Computed properties of Sc2FeGa4Ge2 (I4/mmm)

This crystal was built from Sc2FeAl4Ge2 (I4/mmm; itself a constructed crystal) by replacing Al by Ga.

Method
Structure relaxed by r2SCAN in our DFT code. Relaxed separately: the hybrid HSE06 (our DFT code), PBEsol (our DFT code) and the machine-learned potential MACE-MPA-0.

Computing times, on virtual CPUs of a shared AMD EPYC server
Method | k-points | One run
r2SCAN (our DFT code) | 8×8×8 | 70 s on 1 CPU
PBEsol (our DFT code) | 8×8×8 | 40 s on 1 CPU
LAK (VASP) | 8×8×8 | not given
HSE06 (our DFT code) | 8×8×8 | 54 s on 12 CPUs
HISS (our DFT code) | 8×8×8 | 2 min on 12 CPUs
MACE-MPA-0 | n/a | under 1 s on 1 CPU
PBEsol+DMFT (w2dynamics) | 8×8×8 | not given
One run is the wall time to compute the 9-atom cell from scratch, at fixed geometry with those k-points, plus any analysis of its bands, orbitals and charges, which differs between methods. DMFT's k-points and times are for primitive cells, which can have fewer atoms, and one run covers its bands and all the iterations of its loop.

The properties listed below are for a state with no moment on Fe. HSE06 tends to make a metal's bands too wide and its moments too large, so a GGA is often nearer to measurement. The density of states is a broadened average over interpolated bands, and can be 20% or more from the value at the Fermi level itself.

Structure
The crystal is tetragonal (I4/mmm). Its primitive cell in extended XYZ format, in Å:
9
Lattice="0 -4.0437 0 -4.0437 0 0 2.0219 -2.0219 -9.3736" pbc="T T T"
Ga -2.022 -4.044 -8.088
Ga 0 -2.022 -1.286
Ga 0 -2.022 -8.088
Ga -2.022 -4.044 -1.286
Sc -2.022 -2.022 -6.047
Sc 0 -4.044 -3.327
Fe 0 0 0
Ge -2.022 -2.022 -3.289
Ge 0 -4.044 -6.085

Properties
Formation energy (eV/atom): r2SCAN gives −0.442, HSE06 gives −0.352, PBEsol gives −0.523, MACE-MPA-0 gives −0.448
Volume per atom (Å³): r2SCAN gives 17.03, HSE06 gives 17.04, PBEsol gives 16.69, MACE-MPA-0 gives 17.48
Bulk modulus (GPa): r2SCAN gives 98, PBEsol gives 99, MACE-MPA-0 gives 88
Density of states at E_F (states/eV per atom): r2SCAN gives 0.36, HSE06 gives 0.30, PBEsol gives 0.40
Shear modulus (GPa): r2SCAN gives 49, PBEsol gives 47, MACE-MPA-0 gives 43
Debye temperature from elasticity (K): r2SCAN gives 364, PBEsol gives 356, MACE-MPA-0 gives 342

It has no band gap in r2SCAN, and the states at the Fermi level are mainly Fe d, Sc d and Ga p. It has none in HSE06 or HISS either. Dynamical mean-field theory (PBEsol+DMFT in w2dynamics; U = 6.6 eV and J = 0.82 eV on Fe d) describes the paramagnet at 600 K. Such results depend on U and J. The paramagnet is a Fermi liquid. It has a mass enhancement of 1.1 and no large unscreened d moment.

Stability
At 0 K, PBEsol finds no imaginary vibration at the zone centre.